Relaxed structures: P63/mmc Ru(10-10) on Pnma SrHfO3(101)

6 cells of Ru(10-10) on 1 of SrHfO3(101), with [1-210] along [010]; the film is strained by +0.6% and −4.4% in the plane and +1.4% along its normal. The learned potential PET-MAD placed the film on the substrate, for up to three pairs of terminations. DFT then relaxed up to 6 Å on each side of the interface, with the rest of the substrate held and the rest of the film rigid, and the same atoms of each slab alone.

The interface (20 Hf, 60 O, 60 Ru and 20 Sr atoms), relaxed in r2SCAN+rVV10:
160
Lattice="8.1463 0 0 0 8.1603 0 0 0 44.8" pbc="T T F"
O 6.111 3.982 6.948
O 2.037 0.073 7.072
O 0.072 6.059 7.092
O 4.006 6.058 7.092
Hf 4.13 4.045 7.297
Hf 8.091 4.046 7.298
Hf 0.029 8.074 7.32
Hf 4.044 8.074 7.32
O 4.126 1.976 7.51
O 8.099 1.977 7.512
O 2.039 3.952 7.463
O 6.112 8.07 7.502
Sr 2.036 5.99 9.032
Sr 2.036 1.947 9.058
Sr 6.109 2.038 9.146
O 4.376 4.257 9.238
O 7.848 4.259 9.238
Sr 6.109 6.175 9.239
O 0.27 7.828 9.254
O 3.805 7.829 9.254
O 6.11 0.182 10.925
O 0.314 1.991 11.031
O 3.76 1.991 11.03
O 2.037 4.387 11.039
Hf 4.076 4.023 11.29
Hf 8.142 4.024 11.29
Hf 4.075 8.119 11.295
Hf 8.142 8.12 11.295
O 6.11 3.697 11.503
O 4.364 6.071 11.538
O 7.855 6.071 11.538
O 2.037 7.889 11.615
Sr 2.037 1.918 13.2
Sr 2.037 5.955 13.242
O 4.364 0.214 13.32
O 7.855 0.214 13.32
O 0.291 3.779 13.321
O 3.782 3.779 13.321
Sr 6.11 2.075 13.441
Sr 6.11 6.198 13.399
O 6.11 4.264 15.026
O 2.037 0.296 15.139
O 0.291 6.082 15.103
O 3.782 6.082 15.103
Hf 0 4.043 15.361
Hf 4.073 4.043 15.361
Hf 0 8.123 15.361
Hf 4.073 8.123 15.361
O 4.364 2.003 15.618
O 7.855 2.003 15.618
O 6.11 7.789 15.583
O 2.037 3.822 15.695
Sr 2.037 1.888 17.322
Sr 2.037 6.01 17.28
O 4.364 4.306 17.401
O 7.855 4.306 17.401
O 0.291 7.872 17.401
O 3.782 7.872 17.401
Sr 6.11 2.13 17.479
Sr 6.11 6.168 17.521
O 6.11 0.196 19.107
O 0.291 2.014 19.183
O 3.782 2.014 19.183
O 2.037 4.389 19.219
Hf 0 4.055 19.441
Hf 4.073 4.055 19.441
Hf 0 8.135 19.441
Hf 4.073 8.135 19.441
O 6.11 3.722 19.663
O 4.364 6.096 19.698
O 7.855 6.096 19.698
O 2.037 7.914 19.775
Sr 2.037 1.986 21.361
Sr 2.037 5.991 21.413
O 4.402 0.2 21.48
O 7.818 0.2 21.48
O 0.228 3.825 21.48
O 3.845 3.825 21.479
Sr 6.11 6.205 21.548
Sr 6.11 2.081 21.577
O 2.037 0.291 23.184
O 0.273 6.098 23.307
O 3.801 6.098 23.307
O 6.11 4.335 23.362
Hf 0.015 4.043 23.541
Hf 4.059 4.043 23.54
Hf 0.016 8.135 23.523
Hf 4.058 8.135 23.522
O 4.37 2.017 23.698
O 7.85 2.017 23.699
O 2.037 3.787 23.653
O 6.11 7.848 23.8
Sr 2.037 1.917 25.346
Sr 2.037 6.031 25.349
Sr 6.109 1.972 25.475
Sr 6.109 6.007 25.471
O 0.399 8.04 25.548
O 3.676 8.04 25.548
O 4.098 4.229 25.605
O 8.123 4.23 25.606
Ru 0.601 4.04 27.637
Ru 3.478 4.04 27.637
Ru 0.597 8.102 27.628
Ru 3.482 8.102 27.628
Ru 6.113 4.028 27.929
Ru 6.113 8.106 27.914
Ru 2.04 2.002 28.535
Ru 2.039 6.077 28.534
Ru 4.708 1.98 28.561
Ru 7.517 1.98 28.561
Ru 4.718 6.088 28.58
Ru 7.508 6.088 28.58
Ru 2.04 4.033 30.049
Ru 4.731 4.031 30.1
Ru 7.495 4.031 30.101
Ru 2.04 8.116 30.06
Ru 4.73 8.116 30.126
Ru 7.496 8.116 30.127
Ru 0.707 1.996 30.88
Ru 3.373 1.996 30.88
Ru 6.113 1.992 30.88
Ru 0.705 6.069 30.881
Ru 3.374 6.069 30.881
Ru 6.113 6.073 30.884
Ru 0.683 4.034 32.467
Ru 3.397 4.034 32.467
Ru 6.114 4.033 32.465
Ru 0.685 8.114 32.457
Ru 3.396 8.114 32.457
Ru 6.114 8.114 32.471
Ru 2.04 1.994 33.264
Ru 4.755 1.994 33.264
Ru 7.471 1.994 33.264
Ru 2.04 6.074 33.264
Ru 4.755 6.074 33.264
Ru 7.471 6.074 33.264
Ru 2.042 4.032 34.845
Ru 4.757 4.032 34.845
Ru 7.473 4.032 34.845
Ru 2.042 8.113 34.845
Ru 4.757 8.113 34.845
Ru 7.473 8.113 34.845
Ru 0.684 1.992 35.631
Ru 3.399 1.992 35.631
Ru 6.114 1.992 35.631
Ru 0.684 6.072 35.631
Ru 3.399 6.072 35.631
Ru 6.114 6.072 35.631
Ru 0.687 4.03 37.173
Ru 3.403 4.03 37.173
Ru 6.118 4.03 37.173
Ru 0.687 8.11 37.173
Ru 3.403 8.11 37.173
Ru 6.118 8.11 37.173
Ru 2.045 1.989 37.887
Ru 4.76 1.989 37.887
Ru 7.475 1.989 37.887
Ru 2.045 6.069 37.887
Ru 4.76 6.069 37.887
Ru 7.475 6.069 37.887

The slab of Pnma SrHfO3(101) alone (20 Hf, 60 O and 20 Sr atoms), relaxed in r2SCAN+rVV10:
100
Lattice="8.1463 0 0 0 8.1603 0 0 0 32" pbc="T T F"
O 6.111 3.982 6.688
O 2.037 0.073 6.812
O 0.072 6.059 6.832
O 4.006 6.058 6.832
Hf 4.13 4.045 7.037
Hf 8.091 4.046 7.038
Hf 0.029 8.074 7.06
Hf 4.044 8.074 7.06
O 2.039 3.952 7.203
O 6.112 8.07 7.242
O 4.126 1.976 7.25
O 8.099 1.977 7.253
Sr 2.036 1.947 8.798
Sr 2.036 5.99 8.772
Sr 6.109 2.038 8.886
O 4.376 4.257 8.978
O 7.848 4.259 8.979
Sr 6.109 6.175 8.979
O 0.27 7.828 8.994
O 3.805 7.829 8.994
O 6.11 0.182 10.665
O 0.314 1.991 10.772
O 3.76 1.991 10.77
O 2.037 4.387 10.779
Hf 4.076 4.023 11.03
Hf 8.142 4.024 11.03
Hf 4.075 8.119 11.035
Hf 8.142 8.12 11.035
O 6.11 3.697 11.243
O 4.364 6.071 11.278
O 7.855 6.071 11.278
O 2.037 7.889 11.355
Sr 2.037 1.918 12.94
Sr 2.037 5.955 12.982
O 4.364 0.214 13.061
O 7.855 0.214 13.061
O 0.291 3.779 13.061
O 3.782 3.779 13.061
Sr 6.11 6.198 13.139
Sr 6.11 2.075 13.182
O 6.11 4.264 14.767
O 0.291 6.082 14.843
O 3.782 6.082 14.843
O 2.037 0.296 14.879
Hf 0 4.043 15.101
Hf 4.073 4.043 15.101
Hf 0 8.123 15.101
Hf 4.073 8.123 15.101
O 6.11 7.789 15.323
O 4.364 2.003 15.358
O 7.855 2.003 15.358
O 2.037 3.822 15.435
Sr 2.037 6.01 17.02
Sr 2.037 1.888 17.062
O 4.364 4.306 17.141
O 7.855 4.306 17.141
O 0.291 7.872 17.141
O 3.782 7.872 17.141
Sr 6.11 2.13 17.219
Sr 6.11 6.168 17.262
O 6.11 0.196 18.847
O 0.291 2.014 18.924
O 3.782 2.014 18.924
O 2.037 4.389 18.959
Hf 0 4.055 19.181
Hf 4.073 4.055 19.181
Hf 0 8.135 19.181
Hf 4.073 8.135 19.181
O 6.11 3.722 19.403
O 4.364 6.096 19.438
O 7.855 6.096 19.438
O 2.037 7.914 19.515
Sr 2.037 1.951 21.079
Sr 2.036 5.984 21.122
O 4.37 0.218 21.216
O 7.85 0.217 21.216
O 0.293 3.83 21.227
O 3.781 3.828 21.227
Sr 6.11 2.098 21.328
Sr 6.109 6.222 21.262
O 2.037 0.381 23.027
O 6.11 4.378 22.988
O 0.375 6.107 23.079
O 3.7 6.106 23.078
Hf 0.022 4.066 23.305
Hf 4.052 4.066 23.305
Hf 4.088 8.145 23.291
Hf 8.133 8.146 23.291
O 4.447 2.03 23.459
O 7.772 2.03 23.457
O 6.11 7.724 23.452
O 2.037 3.757 23.645
Sr 2.038 1.737 25.117
Sr 2.038 6.138 25.082
Sr 6.112 2.333 25.228
Sr 6.11 6.017 25.198
O 4.418 4.241 25.313
O 7.801 4.24 25.313
O 0.331 8.026 25.293
O 3.743 8.023 25.293

The strained slab of P63/mmc Ru(10-10) alone (60 Ru atoms), relaxed in r2SCAN+rVV10:
60
Lattice="8.1463 0 0 0 8.1603 0 0 0 23.04" pbc="T T F"
Ru 0.685 4.04 6.421
Ru 3.4 4.041 6.421
Ru 6.116 4.041 6.421
Ru 0.685 8.121 6.421
Ru 3.4 8.121 6.421
Ru 6.116 8.121 6.421
Ru 2.042 2.001 7.196
Ru 4.758 2 7.196
Ru 7.473 2 7.196
Ru 2.042 6.081 7.196
Ru 4.758 6.081 7.196
Ru 7.473 6.081 7.196
Ru 2.043 4.041 8.723
Ru 4.758 4.041 8.723
Ru 7.473 4.041 8.723
Ru 2.043 8.121 8.723
Ru 4.758 8.121 8.723
Ru 7.473 8.121 8.723
Ru 0.685 2 9.537
Ru 3.4 2 9.537
Ru 6.116 2 9.537
Ru 0.685 6.081 9.537
Ru 3.4 6.081 9.537
Ru 6.116 6.081 9.537
Ru 0.685 4.04 11.098
Ru 3.401 4.04 11.098
Ru 6.116 4.04 11.098
Ru 0.685 8.121 11.098
Ru 3.401 8.121 11.098
Ru 6.116 8.121 11.098
Ru 2.042 2.001 11.912
Ru 4.758 2.001 11.912
Ru 7.473 2.001 11.912
Ru 2.042 6.081 11.912
Ru 4.758 6.081 11.912
Ru 7.473 6.081 11.912
Ru 2.044 4.04 13.494
Ru 4.76 4.04 13.494
Ru 7.475 4.04 13.494
Ru 2.044 8.12 13.494
Ru 4.76 8.12 13.494
Ru 7.475 8.12 13.494
Ru 0.686 1.999 14.279
Ru 3.402 1.999 14.279
Ru 6.117 1.999 14.279
Ru 0.686 6.079 14.279
Ru 3.402 6.079 14.279
Ru 6.117 6.079 14.279
Ru 0.69 4.037 15.822
Ru 3.405 4.037 15.822
Ru 6.121 4.037 15.822
Ru 0.69 8.117 15.822
Ru 3.405 8.117 15.822
Ru 6.121 8.117 15.822
Ru 2.047 1.996 16.535
Ru 4.763 1.996 16.535
Ru 7.478 1.996 16.535
Ru 2.047 6.077 16.535
Ru 4.763 6.077 16.535
Ru 7.478 6.077 16.535

The interface (20 Hf, 60 O, 60 Ru and 20 Sr atoms), relaxed in r2SCAN+rVV10:
160
Lattice="8.1463 0 0 0 8.1603 0 0 0 44.8" pbc="T T F"
Sr 2.037 1.662 7.233
O 4.404 4.155 7.17
O 7.814 4.157 7.17
O 0.35 7.925 7.152
O 3.724 7.921 7.153
Sr 6.114 2.28 7.338
Sr 2.039 6.154 7.256
Sr 6.109 6.026 7.373
O 6.109 0.256 8.81
O 0.375 1.985 8.998
O 3.699 1.984 8.996
O 2.037 4.456 9.015
Hf 0.017 4.028 9.169
Hf 4.056 4.027 9.169
Hf 4.098 8.105 9.156
Hf 8.12 8.104 9.156
O 6.11 3.628 9.432
O 4.446 6.067 9.396
O 7.775 6.067 9.395
O 2.037 7.806 9.485
Sr 2.037 1.916 11.131
O 4.371 0.189 11.24
O 7.851 0.189 11.241
Sr 2.037 5.955 11.196
O 0.295 3.792 11.254
O 3.781 3.791 11.254
Sr 6.11 6.191 11.338
Sr 6.111 2.067 11.379
O 6.11 4.264 12.949
O 0.291 6.082 13.026
O 3.782 6.082 13.026
O 2.037 0.296 13.061
Hf 0 4.043 13.283
Hf 4.073 4.043 13.283
Hf 0 8.123 13.283
Hf 4.073 8.123 13.283
O 4.364 2.003 13.541
O 7.855 2.003 13.541
O 6.11 7.789 13.505
O 2.037 3.822 13.617
Sr 2.037 1.888 15.245
Sr 2.037 6.01 15.203
O 4.364 4.306 15.323
O 7.855 4.306 15.323
O 0.291 7.872 15.323
O 3.782 7.872 15.323
Sr 6.11 2.13 15.402
Sr 6.11 6.168 15.444
O 6.11 0.196 17.029
O 0.291 2.014 17.106
O 3.782 2.014 17.106
O 2.037 4.389 17.141
Hf 0 4.055 17.363
Hf 4.073 4.055 17.363
Hf 0 8.135 17.363
Hf 4.073 8.135 17.363
O 6.11 3.722 17.585
O 4.364 6.096 17.621
O 7.855 6.096 17.621
O 2.037 7.914 17.698
Sr 2.037 1.943 19.283
Sr 2.037 5.981 19.325
O 4.364 0.239 19.403
O 7.855 0.239 19.403
O 0.291 3.804 19.404
O 3.782 3.804 19.404
Sr 6.11 2.1 19.524
Sr 6.11 6.223 19.482
O 6.114 4.312 21.097
O 2.035 0.311 21.181
O 0.286 6.106 21.229
O 3.791 6.108 21.256
Hf 4.065 0.003 21.439
Hf 0.008 4.06 21.441
Hf 4.076 4.06 21.444
Hf 0.005 8.159 21.433
O 4.373 2.029 21.632
O 7.848 2.027 21.651
O 6.106 7.827 21.659
O 2.043 3.85 21.77
Sr 2.072 1.973 23.441
Sr 2.066 6.104 23.392
Sr 6.085 2.113 23.5
O 4.452 4.164 23.495
O 7.805 4.195 23.49
Sr 6.092 6.133 23.52
O 0.322 7.977 23.48
O 3.716 8.036 23.491
O 6.101 0.155 25.003
O 2.054 4.231 24.994
O 0.501 1.942 25.428
O 3.799 1.985 25.389
Hf 0.043 4.047 25.493
Hf 4.022 4.067 25.523
O 4.401 6.065 25.481
Hf 4.112 8.129 25.524
Hf 8.125 8.11 25.484
O 7.604 6.027 25.564
O 6.204 3.38 25.701
O 1.959 7.428 25.678
Ru 1.298 2.175 27.546
Ru 6.7 2.265 27.495
Ru 1.478 6.35 27.493
Ru 4.018 2.138 27.584
Ru 4.162 6.221 27.61
Ru 6.878 6.26 27.574
Ru 2.749 0.146 28.391
Ru 5.478 0.148 28.376
Ru 8.128 0.178 28.382
Ru 2.699 4.228 28.371
Ru 5.434 4.226 28.393
Ru 0.057 4.256 28.385
Ru 0.006 2.195 29.883
Ru 2.7 2.191 29.882
Ru 5.439 2.185 29.878
Ru 0.025 6.277 29.893
Ru 2.737 6.265 29.883
Ru 5.478 6.272 29.901
Ru 1.375 0.149 30.696
Ru 4.089 0.148 30.669
Ru 6.802 0.159 30.706
Ru 1.377 4.239 30.706
Ru 4.087 4.227 30.666
Ru 6.805 4.229 30.696
Ru 1.37 2.191 32.271
Ru 4.09 2.191 32.261
Ru 6.806 2.197 32.28
Ru 1.376 6.277 32.283
Ru 4.09 6.271 32.264
Ru 6.812 6.271 32.274
Ru 0.017 0.151 33.072
Ru 2.732 0.151 33.072
Ru 5.448 0.151 33.072
Ru 0.017 4.232 33.072
Ru 2.732 4.232 33.072
Ru 5.448 4.232 33.072
Ru 0.019 2.19 34.654
Ru 2.734 2.19 34.654
Ru 5.45 2.19 34.654
Ru 0.019 6.271 34.654
Ru 2.734 6.271 34.654
Ru 5.45 6.271 34.654
Ru 1.376 0.15 35.439
Ru 4.092 0.15 35.439
Ru 6.807 0.15 35.439
Ru 1.376 4.23 35.439
Ru 4.092 4.23 35.439
Ru 6.807 4.23 35.439
Ru 1.38 2.188 36.981
Ru 4.095 2.188 36.981
Ru 6.811 2.188 36.981
Ru 1.38 6.268 36.981
Ru 4.095 6.268 36.981
Ru 6.811 6.268 36.981
Ru 0.021 0.147 37.695
Ru 2.737 0.147 37.695
Ru 5.452 0.147 37.695
Ru 0.021 4.228 37.695
Ru 2.737 4.228 37.695
Ru 5.452 4.228 37.695

The slab of Pnma SrHfO3(101) alone (20 Hf, 60 O and 20 Sr atoms), relaxed in r2SCAN+rVV10:
100
Lattice="8.1463 0 0 0 8.1603 0 0 0 32" pbc="T T F"
O 4.404 4.155 6.705
O 7.814 4.157 6.705
O 0.35 7.925 6.687
O 3.724 7.921 6.688
Sr 2.037 1.662 6.768
Sr 2.039 6.154 6.791
Sr 6.114 2.28 6.873
Sr 6.109 6.026 6.908
O 6.109 0.256 8.345
O 0.375 1.985 8.533
O 3.699 1.984 8.531
O 2.037 4.456 8.55
Hf 0.017 4.028 8.704
Hf 4.056 4.027 8.704
Hf 4.098 8.105 8.691
Hf 8.12 8.104 8.691
O 4.446 6.067 8.931
O 7.775 6.067 8.93
O 6.11 3.628 8.967
O 2.037 7.806 9.02
Sr 2.037 1.916 10.666
Sr 2.037 5.955 10.732
O 4.371 0.189 10.775
O 7.851 0.189 10.776
O 0.295 3.792 10.789
O 3.781 3.791 10.789
Sr 6.111 2.067 10.914
Sr 6.11 6.191 10.873
O 6.11 4.264 12.484
O 2.037 0.296 12.596
O 0.291 6.082 12.561
O 3.782 6.082 12.561
Hf 0 4.043 12.818
Hf 4.073 4.043 12.818
Hf 0 8.123 12.818
Hf 4.073 8.123 12.818
O 6.11 7.789 13.04
O 4.364 2.003 13.076
O 7.855 2.003 13.076
O 2.037 3.822 13.153
Sr 2.037 6.01 14.738
Sr 2.037 1.888 14.78
Sr 6.11 2.13 14.937
O 4.364 4.306 14.858
O 7.855 4.306 14.858
O 0.291 7.872 14.859
O 3.782 7.872 14.859
Sr 6.11 6.168 14.979
O 6.11 0.196 16.564
O 0.291 2.014 16.641
O 3.782 2.014 16.641
O 2.037 4.389 16.676
Hf 0 4.055 16.898
Hf 4.073 4.055 16.898
Hf 0 8.135 16.898
Hf 4.073 8.135 16.898
O 6.11 3.722 17.121
O 4.364 6.096 17.156
O 7.855 6.096 17.156
O 2.037 7.914 17.233
Sr 2.037 1.943 18.818
O 4.364 0.239 18.938
O 7.855 0.239 18.938
O 0.291 3.804 18.939
O 3.782 3.804 18.939
Sr 2.037 5.981 18.86
Sr 6.11 6.223 19.017
Sr 6.11 2.1 19.059
O 6.11 4.296 20.62
O 2.037 0.328 20.736
O 0.293 6.11 20.721
O 3.78 6.11 20.721
Hf 0.001 4.06 20.958
Hf 4.072 4.06 20.958
Hf 0.005 8.157 20.965
Hf 4.068 8.157 20.965
O 4.384 2.03 21.225
O 7.835 2.03 21.224
O 6.11 7.806 21.229
O 2.036 3.845 21.33
O 4.357 4.34 23.005
O 7.862 4.34 23.005
Sr 2.037 5.996 23.006
O 0.32 7.929 23.022
O 3.753 7.928 23.022
Sr 2.037 1.976 23.1
Sr 6.11 2.072 23.197
Sr 6.11 6.188 23.225
O 0.047 2.04 24.744
O 4.027 2.04 24.744
O 2.037 4.099 24.738
O 6.11 0.056 24.792
Hf 4.102 4.102 24.934
Hf 8.118 4.102 24.934
Hf 0.059 8.136 24.959
Hf 4.014 8.136 24.959
O 6.11 3.955 25.207
O 4.133 6.119 25.159
O 8.088 6.119 25.158
O 2.037 0.043 25.343
